Relaxed structures: P63/mmc RhTe(10-10) on Pnma ScAlO3(100)

3 cells of RhTe(10-10) on 2 of ScAlO3(100), with [1-21-3] along [010]; the film is strained by +3.2% and +0.2% in the plane and −1.8% along its normal. The learned potential PET-MAD placed the film on the substrate, for up to three pairs of terminations. DFT then relaxed up to 6 Å on each side of the interface, with the rest of the substrate held and the rest of the film rigid, and the same atoms of each slab alone.

The interface (28 Al, 84 O, 24 Rh, 28 Sc and 24 Te atoms), relaxed in r2SCAN+rVV10:
188
Lattice="0 7.1831 0 -9.8511 0 0 0 0 46.08" pbc="T T F"
O -6.587 0.16 7.127
O -1.662 0.16 7.127
O -6.588 3.433 7.127
O -1.662 3.433 7.127
O -9.313 1.796 7.659
O -4.387 1.796 7.659
Sc -7.237 5.389 7.727
Sc -2.312 5.389 7.727
Al -5.029 0.117 8.078
Al -0.103 0.117 8.078
Sc -7.366 1.797 8.129
Sc -2.44 1.797 8.129
Al -5.029 3.475 8.077
Al -0.103 3.475 8.077
O -5.275 5.387 8.051
O -0.35 5.387 8.051
O -8.371 4.022 8.963
O -3.446 4.022 8.963
O -8.371 6.753 8.964
O -3.446 6.753 8.964
O -5.847 0.423 9.646
O -0.922 0.423 9.646
O -5.848 3.168 9.645
O -0.923 3.168 9.645
Sc -9.699 5.387 10.213
Sc -4.773 5.387 10.213
O -7.997 1.795 10.312
O -3.072 1.795 10.312
Al -7.401 0.029 10.566
Al -2.476 0.029 10.566
Al -7.402 3.563 10.567
Al -2.476 3.563 10.567
O -6.807 5.386 10.74
O -1.881 5.386 10.74
Sc -5.026 1.796 10.974
Sc -0.1 1.796 10.974
O -8.893 4.037 11.609
O -3.967 4.037 11.609
O -8.892 6.739 11.61
O -3.966 6.739 11.61
O -6.447 0.435 12.175
O -1.522 0.435 12.175
O -6.447 3.157 12.175
O -1.522 3.157 12.175
Sc -7.492 5.387 12.828
Sc -2.567 5.387 12.828
O -9.266 1.796 12.968
O -4.34 1.796 12.968
Al -4.926 0 13.193
Al 0 0 13.193
Al -4.926 3.592 13.193
Al 0 3.592 13.193
O -5.511 5.387 13.418
O -0.585 5.387 13.418
Sc -7.285 1.796 13.558
Sc -2.359 1.796 13.558
O -8.329 4.026 14.211
O -3.404 4.026 14.211
O -8.329 6.748 14.211
O -3.404 6.748 14.211
O -5.867 0.435 14.787
O -0.941 0.435 14.787
O -5.867 3.157 14.787
O -0.941 3.157 14.787
Sc -9.747 5.387 15.44
Sc -4.822 5.387 15.44
O -7.973 1.796 15.58
O -3.048 1.796 15.58
Al -7.388 0 15.804
Al -2.463 0 15.804
Al -7.388 3.592 15.804
Al -2.463 3.592 15.804
O -6.803 5.387 16.029
O -1.878 5.387 16.029
Sc -5.029 1.796 16.17
Sc -0.104 1.796 16.17
O -8.91 4.026 16.823
O -3.984 4.026 16.823
O -8.91 6.748 16.823
O -3.984 6.748 16.823
O -6.447 0.435 17.398
O -1.522 0.435 17.398
O -6.447 3.157 17.398
O -1.522 3.157 17.398
Sc -7.492 5.387 18.051
Sc -2.567 5.387 18.051
O -9.266 1.796 18.191
O -4.34 1.796 18.191
Al -4.926 0 18.416
Al 0 0 18.416
Al -4.926 3.592 18.416
Al 0 3.592 18.416
O -5.511 5.387 18.641
O -0.585 5.387 18.641
Sc -7.285 1.796 18.781
Sc -2.359 1.796 18.781
O -8.329 4.026 19.434
O -3.404 4.026 19.434
O -8.329 6.748 19.434
O -3.404 6.748 19.434
O -0.951 0.441 20.009
O -5.886 0.451 20.003
O -5.876 3.151 20.01
O -0.953 3.151 20.007
Sc -9.754 5.393 20.63
Sc -4.82 5.379 20.631
O -7.974 1.798 20.849
O -3.038 1.8 20.855
Al -7.375 3.609 21.044
Al -2.451 3.616 21.048
Al -7.378 7.171 21.044
Al -2.451 7.16 21.049
O -6.778 5.389 21.292
O -1.857 5.39 21.304
Sc -5.055 1.792 21.406
Sc -0.136 1.801 21.405
O -4.024 6.774 21.938
O -8.923 4.026 21.962
O -4.005 4.011 21.981
O -8.923 6.758 21.976
O -6.435 0.427 22.675
O -1.478 0.45 22.652
O -6.426 3.152 22.669
O -1.478 3.164 22.655
Sc -7.408 5.408 23.399
O -9.447 1.814 23.538
O -4.532 1.777 23.507
Al -9.755 3.716 23.522
Sc -2.501 5.353 23.465
Al -9.758 7.089 23.537
Al -4.842 7.056 23.514
Al -4.839 3.684 23.564
Sc -2.581 1.793 23.939
O -5.482 5.379 23.928
O -0.544 5.399 23.95
Sc -7.497 1.825 24.012
O -3.31 6.948 24.444
O -3.261 3.748 24.486
O -8.217 3.806 24.483
O -8.208 7.018 24.5
Te -5.518 2.917 26.668
Te -1.965 0.769 26.756
Te -8.663 5.419 26.806
Rh -4.489 0.656 27.864
Rh -7.878 3.03 27.93
Rh -2.951 3.059 27.851
Rh -6.268 5.352 27.921
Rh -9.439 0.624 27.953
Rh -1.19 5.491 27.966
Te -6.963 0.579 28.813
Te -0.488 3.097 28.816
Te -3.743 5.447 28.794
Te -3.715 1.871 30.044
Te -7.036 4.209 30.097
Te -0.415 6.657 30.124
Rh -6.136 1.809 31.13
Rh -1.294 1.892 31.133
Rh -4.596 4.272 31.118
Rh -2.86 6.609 31.125
Rh -9.492 4.258 31.185
Rh -7.792 6.619 31.168
Te -8.646 1.853 32.248
Te -2.079 4.248 32.248
Te -5.363 6.642 32.248
Te -2.078 0.655 33.417
Te -5.362 3.049 33.417
Te -8.645 5.444 33.417
Rh -9.469 0.654 34.561
Rh -4.538 0.652 34.561
Rh -7.822 3.047 34.561
Rh -2.902 3.048 34.561
Rh -6.185 5.442 34.561
Rh -1.254 5.441 34.561
Te -7.003 0.656 35.592
Te -0.435 3.05 35.592
Te -3.719 5.445 35.592
Te -3.719 1.855 36.892
Te -7.002 4.249 36.892
Te -0.435 6.643 36.892
Rh -6.227 1.808 37.792
Rh -1.21 1.893 37.79
Rh -9.511 4.202 37.792
Rh -4.494 4.288 37.79
Rh -2.944 6.597 37.792
Rh -7.777 6.682 37.79
Te -8.644 1.856 38.993
Te -2.077 4.25 38.993
Te -5.36 6.644 38.993

The strained slab of P63/mmc RhTe(10-10) alone (24 Rh and 24 Te atoms), relaxed in r2SCAN+rVV10:
48
Lattice="0 7.1831 0 -9.8511 0 0 0 0 25.6" pbc="T T F"
Te -2.06 0.673 6.668
Te -5.344 3.068 6.668
Te -8.627 5.462 6.668
Rh -9.495 0.643 7.875
Rh -4.476 0.699 7.876
Rh -2.927 3.038 7.875
Rh -7.76 3.094 7.876
Rh -6.211 5.432 7.875
Rh -1.192 5.488 7.876
Te -6.986 0.672 8.762
Te -0.418 3.067 8.762
Te -3.702 5.461 8.762
Te -3.702 1.87 10.054
Te -6.986 4.264 10.054
Te -0.419 6.659 10.054
Rh -6.152 1.856 11.107
Rh -1.252 1.881 11.107
Rh -9.436 4.25 11.107
Rh -4.536 4.275 11.107
Rh -2.869 6.645 11.107
Rh -7.82 6.67 11.107
Te -8.628 1.87 12.215
Te -2.061 4.264 12.215
Te -5.344 6.659 12.215
Te -2.059 0.671 13.384
Te -5.343 3.066 13.384
Te -8.627 5.46 13.384
Rh -9.451 0.67 14.528
Rh -4.519 0.669 14.528
Rh -7.803 3.063 14.528
Rh -2.883 3.065 14.528
Rh -6.167 5.459 14.528
Rh -1.236 5.458 14.528
Te -6.984 0.673 15.559
Te -0.417 3.067 15.559
Te -3.701 5.461 15.559
Te -3.7 1.871 16.859
Te -6.984 4.266 16.859
Te -0.417 6.66 16.859
Rh -6.209 1.825 17.759
Rh -1.191 1.91 17.757
Rh -9.493 4.219 17.759
Rh -4.475 4.304 17.757
Rh -2.925 6.614 17.759
Rh -7.759 6.699 17.757
Te -8.626 1.872 18.961
Te -2.058 4.266 18.961
Te -5.342 6.661 18.961
